Relaxed crystal structures

Hf3Pd4As4 (Immm), relaxed in r2SCAN:
{"group": "Immm", "cell": {"a": 13.204, "b": 7.622, "c": 3.758}, "sites": [["Hf", "2d", 0.5, 0, 0.5], ["Hf", "4e", 0.118, 0, 0], ["Pd", "8n", 0.3263, 0.1913, 0], ["As", "4f", 0.2278, 0.5, 0], ["As", "4h", 0, 0.2072, 0.5]]}

Hf2Sb3Te (Cm), relaxed in r2SCAN:
{"group": "Cm", "cell": {"a": 10.537, "b": 3.728, "c": 8.692, "beta": 118.87}, "sites": [["Hf", "2a", 0, 0, 0], ["Hf", "2a", 0.3086, 0, 0.3768], ["Sb", "2a", 0.0055, 0, 0.6576], ["Sb", "2a", 0.3015, 0, 0.7198], ["Sb", "2a", 0.7474, 0, 0.0741], ["Te", "2a", 0.5611, 0, 0.2984]]}

Hf2TiC2 (C2/m), relaxed in r2SCAN:
{"group": "C2/m", "cell": {"a": 5.515, "b": 9.731, "c": 5.476, "beta": 107.14}, "sites": [["Ti", "4i", 0.2813, 0, 0.7705], ["Hf", "8j", 0.257, 0.3399, 0.7585], ["C", "2a", 0, 0, 0], ["C", "4g", 0, 0.3366, 0], ["C", "2d", 0, 0.5, 0.5]]}
